Relaxed structures: Fm-3m Pd(110) on I-42d CdSnP2(110)

9 cells of Pd(110) on 2 of CdSnP2(110), with [1-1-4] along [1-10]; the film is strained by +1.1% and −1.1% in the plane and +0.1% along its normal. The learned potential PET-MAD placed the film on the substrate, for up to three pairs of terminations. DFT then relaxed up to 6 Å on each side of the interface, with the rest of the substrate held and the rest of the film rigid, and the same atoms of each slab alone.

The interface (Cd22P44Pd81Sn22), relaxed in r2SCAN+rVV10:
169
Lattice="4.8981 6.7749 0 -9.371 6.7749 0 0 0 48" pbc="T T F"
P -4.746 6.079 7.194
P 2.388 6.079 7.194
P -0.136 2.598 7.467
P -2.372 9.373 7.467
Cd -4.974 3.69 7.968
Cd 2.161 3.69 7.968
Sn -2.649 6.942 7.991
Sn 4.486 6.942 7.991
Cd -5.749 6.757 9.504
Cd 1.385 6.757 9.504
Sn -1.154 3.425 9.621
P -8.188 5.945 9.616
P -1.054 5.945 9.616
Sn -3.391 10.2 9.621
P -3.514 2.551 9.703
P -5.75 9.326 9.703
P 0.04 2.584 11.697
P -4.672 5.911 11.73
P 2.462 5.911 11.73
P -2.197 9.359 11.697
Cd -0.013 0.014 11.764
Sn 2.427 3.386 11.752
Cd -2.25 6.789 11.764
Sn 0.19 10.161 11.752
Cd -1.118 3.388 13.822
Sn -5.804 6.775 13.822
Sn 1.331 6.775 13.822
P -5.77 9.289 13.789
P 1.365 9.289 13.789
Cd -3.355 10.162 13.822
P -8.18 5.955 13.854
P -1.046 5.955 13.854
Sn 0 0 15.912
P 0.034 2.514 15.944
Cd -4.686 3.388 15.912
Cd 2.449 3.387 15.912
P -4.613 5.955 15.879
P 2.521 5.955 15.879
Sn -2.237 6.775 15.912
P -2.203 9.289 15.944
P -3.495 2.567 18.035
Sn -1.118 3.388 18.002
P -1.084 5.902 17.969
Cd -5.804 6.775 18.002
Cd 1.331 6.775 18.002
P -5.731 9.342 18.035
Sn -3.355 10.162 18.002
P -3.321 12.676 17.969
Cd 0 0 20.092
P 0.072 2.567 20.059
Sn -4.686 3.388 20.092
Sn 2.449 3.387 20.092
P -4.652 5.902 20.125
P 2.483 5.901 20.125
Cd -2.237 6.775 20.092
P -2.164 9.342 20.059
P -5.77 9.289 22.149
P 1.365 9.289 22.149
Cd -1.118 3.388 22.182
P -8.18 5.955 22.215
P -1.046 5.955 22.215
Sn -5.804 6.775 22.182
Sn 1.331 6.775 22.182
Cd -3.355 10.162 22.182
Cd 2.378 3.341 24.221
P 2.538 5.894 24.174
Cd 0.157 10.175 24.242
Sn 0.001 0.046 24.251
P -4.632 5.963 24.271
Sn -2.251 6.761 24.263
P -0.036 2.544 24.38
P -2.225 9.293 24.384
Cd 1.081 6.795 26.043
P -3.489 2.544 26.322
P -1.262 5.752 26.347
P -8.164 6.007 26.292
Cd -5.804 6.995 26.304
P -5.668 9.532 26.331
Sn -3.276 10.233 26.544
Sn -1.004 3.15 26.71
P 2.762 6.433 28.071
Cd -3.114 5.915 28.176
Sn 2.67 3.93 28.335
Cd -8.846 7.411 28.343
Sn 0.661 9.095 28.697
P -5.808 6.597 29.056
Pd 0.256 3.171 29.178
P -0.582 5.36 29.312
P -3.076 9.906 29.28
Pd -4.98 4.557 29.834
Pd 1.297 6.716 29.845
Pd -1.298 7.515 29.778
Pd -4.007 7.935 29.81
Pd -6.669 8.646 29.845
Pd -2.746 12.07 29.839
Pd -2.314 3.788 29.875
Pd 3.909 5.865 29.965
Pd -4.637 10.32 31.072
Pd -1.646 1.466 31.191
Pd 2.053 4.282 31.172
Pd -1.967 9.704 31.248
Pd -3.106 5.931 31.339
Pd -8.504 7.433 31.296
Pd 0.656 9.007 31.331
Pd -5.806 6.639 31.427
Pd -0.483 5.157 31.478
Pd 3.954 5.858 32.631
Pd 0.213 2.874 32.667
Pd -2.389 3.649 32.72
Pd -5.024 4.418 32.722
Pd 1.394 6.689 32.669
Pd -1.239 7.454 32.697
Pd -3.882 8.177 32.688
Pd -6.531 8.93 32.67
Pd -2.807 11.914 32.689
Pd -1.646 1.371 34.028
Pd 2.087 4.4 34.017
Pd -8.413 7.4 34.043
Pd -2.015 9.676 34.035
Pd -4.654 10.416 34.013
Pd -0.517 5.164 34.102
Pd -3.138 5.923 34.065
Pd -5.784 6.671 34.079
Pd 0.625 8.924 34.069
Pd 0.223 2.897 35.442
Pd -2.404 3.65 35.442
Pd -5.031 4.403 35.442
Pd 3.985 5.909 35.442
Pd 1.358 6.661 35.442
Pd -1.268 7.414 35.442
Pd -3.895 8.167 35.442
Pd -6.522 8.92 35.442
Pd -2.759 11.931 35.442
Pd -1.658 1.393 36.787
Pd 2.104 4.404 36.787
Pd -0.522 5.157 36.787
Pd -3.149 5.91 36.787
Pd -5.776 6.663 36.787
Pd -8.402 7.415 36.787
Pd 0.613 8.921 36.787
Pd -2.013 9.674 36.787
Pd -4.64 10.426 36.787
Pd 0.223 2.9 38.157
Pd -2.404 3.653 38.157
Pd -5.031 4.405 38.157
Pd 3.985 5.911 38.157
Pd 1.359 6.664 38.157
Pd -1.268 7.416 38.157
Pd -3.895 8.169 38.157
Pd -6.522 8.922 38.157
Pd -2.759 11.933 38.157
Pd -1.661 1.395 39.568
Pd 2.102 4.406 39.568
Pd -0.525 5.159 39.568
Pd -3.152 5.912 39.568
Pd -5.778 6.665 39.568
Pd -8.405 7.418 39.568
Pd 0.611 8.923 39.568
Pd -2.016 9.676 39.568
Pd -4.643 10.429 39.568
Pd 0.22 2.901 40.834
Pd -2.407 3.654 40.834
Pd -5.033 4.407 40.834
Pd 3.982 5.912 40.834
Pd 1.356 6.665 40.834
Pd -1.271 7.418 40.834
Pd -3.898 8.171 40.834
Pd -6.524 8.924 40.834
Pd -2.762 11.935 40.834

The strained slab of Fm-3m Pd(110) alone (Pd81), relaxed in r2SCAN+rVV10:
81
Lattice="4.8981 6.7749 0 -9.371 6.7749 0 0 0 24" pbc="T T F"
Pd 0.224 2.889 6.603
Pd -2.403 3.641 6.603
Pd -5.029 4.393 6.603
Pd 3.986 5.899 6.603
Pd 1.359 6.651 6.603
Pd -1.267 7.404 6.603
Pd -3.894 8.158 6.603
Pd -6.521 8.911 6.603
Pd -2.759 11.921 6.603
Pd -1.659 1.383 7.848
Pd 2.104 4.394 7.849
Pd -0.523 5.146 7.849
Pd -3.15 5.899 7.848
Pd -5.776 6.652 7.847
Pd -8.403 7.405 7.847
Pd 0.613 8.91 7.848
Pd -2.014 9.663 7.848
Pd -4.641 10.416 7.849
Pd 0.22 2.887 9.274
Pd -2.407 3.64 9.273
Pd -5.033 4.393 9.273
Pd 3.983 5.899 9.273
Pd 1.356 6.652 9.274
Pd -1.271 7.404 9.274
Pd -3.898 8.156 9.274
Pd -6.524 8.909 9.274
Pd -2.761 11.921 9.273
Pd -1.663 1.382 10.624
Pd 2.1 4.393 10.624
Pd -0.527 5.146 10.624
Pd -3.153 5.898 10.624
Pd -5.78 6.651 10.624
Pd -8.407 7.404 10.624
Pd 0.609 8.91 10.624
Pd -2.018 9.662 10.624
Pd -4.645 10.415 10.624
Pd 0.218 2.887 12.008
Pd -2.409 3.64 12.008
Pd -5.036 4.392 12.008
Pd 3.98 5.898 12.008
Pd 1.353 6.651 12.008
Pd -1.273 7.403 12.008
Pd -3.9 8.156 12.008
Pd -6.527 8.909 12.008
Pd -2.764 11.92 12.008
Pd -1.663 1.383 13.353
Pd 2.1 4.394 13.353
Pd -0.527 5.146 13.353
Pd -3.154 5.899 13.353
Pd -5.781 6.652 13.353
Pd -8.407 7.405 13.353
Pd 0.609 8.91 13.353
Pd -2.018 9.663 13.353
Pd -4.645 10.416 13.353
Pd 0.218 2.889 14.722
Pd -2.409 3.642 14.722
Pd -5.035 4.395 14.722
Pd 3.98 5.9 14.722
Pd 1.354 6.653 14.722
Pd -1.273 7.406 14.722
Pd -3.9 8.159 14.722
Pd -6.526 8.911 14.722
Pd -2.764 11.922 14.722
Pd -1.666 1.385 16.133
Pd 2.097 4.396 16.133
Pd -0.53 5.149 16.133
Pd -3.157 5.902 16.133
Pd -5.783 6.654 16.133
Pd -8.41 7.407 16.133
Pd 0.606 8.913 16.133
Pd -2.021 9.665 16.133
Pd -4.648 10.418 16.133
Pd 0.215 2.891 17.399
Pd -2.411 3.644 17.399
Pd -5.038 4.396 17.399
Pd 3.978 5.902 17.399
Pd 1.351 6.655 17.399
Pd -1.276 7.407 17.399
Pd -3.902 8.16 17.399
Pd -6.529 8.913 17.399
Pd -2.767 11.924 17.399
